Relaxed structures from a DFT study of the aqueous cleavage of the Ge-O bond of Ge(OH)2F-OSiH3 (a cluster model of SiGe's oxide) by OH⁻; 3 further explicit waters

They can include metastable forms and fragments. Learned potentials proposed many of the starting structures.

The reactants' complex (1 F, 1 Ge, 12 H, 7 O and 1 Si atoms, charge -1, singlet), relaxed in B3LYP-D4 in a continuum of water:
22
pbc="F F F"
O -0.283 -2.533 -0.331
Ge 0.79 -1.289 -0.994
O 0.116 0.109 -1.706
F 1.709 -2.244 -2.19
O 2.045 -0.983 0.236
Si 2.925 0.288 0.801
O -0.303 2.125 -0.055
O -2.543 0.041 -1.852
O -2.455 -1.227 0.612
O -1.014 0.626 2.1
H -1.107 -2.116 0.047
H -0.218 0.194 2.445
H 4.276 -0.21 1.157
H 3.047 1.355 -0.224
H 2.282 0.854 2.012
H 0.494 2.673 -0.006
H -1.54 0.084 -1.849
H -2.834 0.964 -1.822
H -1.991 -0.574 1.188
H -2.617 -0.738 -0.23
H -0.088 1.389 -0.705
H -0.69 1.211 1.367

The products' complex (1 F, 1 Ge, 12 H, 7 O and 1 Si atoms, charge -1, singlet), relaxed in B3LYP-D4 in a continuum of water:
22
pbc="F F F"
O -2.531 0.908 0.011
Ge -1.058 1.084 1.059
O -0.609 2.726 1.667
F -2.168 0.85 2.58
O 1.704 -0.444 -1.532
Si 3.274 -0.338 -1.03
O -0.12 -0.378 1.576
O 0.018 -2.367 -0.354
O -2.375 -1.444 -1.533
O 0.062 1.241 -0.421
H 1.051 0.21 -1.124
H -1.099 2.912 2.484
H 3.848 1.001 -1.327
H 3.393 -0.582 0.431
H 4.033 -1.376 -1.766
H -0.208 1.963 -1.006
H -0.476 -0.703 2.418
H 0.669 -1.9 -0.917
H -2.469 -0.606 -1.03
H -1.551 -1.838 -1.168
H -0.066 -1.749 0.408
H -3.319 0.832 0.574

An intermediate (1 F, 1 Ge, 12 H, 7 O and 1 Si atoms, charge -1, singlet), relaxed in B3LYP-D4 in a continuum of water:
22
pbc="F F F"
O 0.5 -0.385 2.797
Ge -0.24 -0.259 1.157
O -0.25 -1.684 0.033
F -1.862 -0.906 1.849
O 1.365 0.378 0.435
Si 2.782 0.824 1.121
O -1.098 1.257 0.647
O 1.162 0.558 -2.342
O -1.62 1.053 -2.122
O -2.267 -1.656 -1.836
H -0.158 -0.71 3.431
H 0.553 -1.659 -0.512
H 3.48 -0.317 1.769
H 3.658 1.344 0.037
H 2.607 1.899 2.133
H -2.007 1.23 0.986
H 0.199 0.741 -2.412
H 1.297 0.487 -1.37
H -1.455 1.235 -1.17
H -1.946 0.124 -2.116
H -1.586 -1.732 -1.123
H -3.113 -1.82 -1.392
